Relaxed point defects in Ca2PtN2 (Immm)

Each is one defect in a periodic cell, named by the atoms that it adds and removes. Nearby atoms may have rearranged, and its site needn't be the most stable one. Unless it was free, the lattice is the bulk crystal's, which may come from another functional.

One N vacancy (Ca24N23Pt12, net moment 0.7 μB), relaxed in r2SCAN+rVV10:
59
Lattice="9.6525 0 0 0 9.9337 0 -4.8263 0 9.2622" pbc="T T T"
Pt 0.019 0 0.01
Pt 4.807 0 0.01
Pt 0.008 3.312 0.01
Pt 4.818 3.312 0.01
Pt 0.008 6.622 0.01
Pt 4.818 6.622 0.01
N 0.014 1.646 1.374
N 4.812 1.646 1.374
N 0.002 4.967 1.362
N 4.824 4.967 1.362
N 0.014 8.288 1.374
N 4.812 8.288 1.374
Ca 7.239 1.67 1.636
Ca 2.413 1.765 1.555
Ca 2.413 4.967 1.642
Ca 2.413 8.168 1.555
Ca 7.239 8.264 1.636
Ca 7.239 4.967 1.652
Ca -0.035 0 2.989
Ca 4.861 0 2.989
Ca 0.005 3.307 2.999
Ca 4.822 3.307 2.999
Ca 0.005 6.626 2.999
Ca 4.822 6.626 2.999
N 7.239 0 3.269
N 2.413 3.297 3.262
N 7.239 3.31 3.282
N 2.413 6.637 3.262
N 7.239 6.623 3.282
Pt 2.413 1.551 4.612
Pt 7.239 1.658 4.627
Pt -2.413 4.967 4.632
Pt 2.413 4.967 4.612
Pt 7.239 8.276 4.627
Pt 2.413 8.383 4.612
N 2.413 3.28 5.938
N 2.413 6.654 5.938
N -2.413 0 5.98
N 2.413 0 5.962
N -2.413 3.309 5.982
N -2.413 6.625 5.982
Ca -0.019 0 6.288
Ca 4.846 0 6.288
Ca -0.011 3.31 6.289
Ca 4.838 3.31 6.289
Ca -0.011 6.624 6.289
Ca 4.838 6.624 6.289
Ca -2.413 1.649 7.607
Ca 2.413 1.653 7.633
Ca -2.413 4.967 7.62
Ca 2.413 4.967 7.597
Ca -2.413 8.285 7.607
Ca 2.413 8.281 7.633
N 0.001 1.655 7.915
N 4.826 1.655 7.915
N 0.01 4.967 7.919
N 4.816 4.967 7.919
N 0.001 8.279 7.915
N 4.826 8.279 7.915
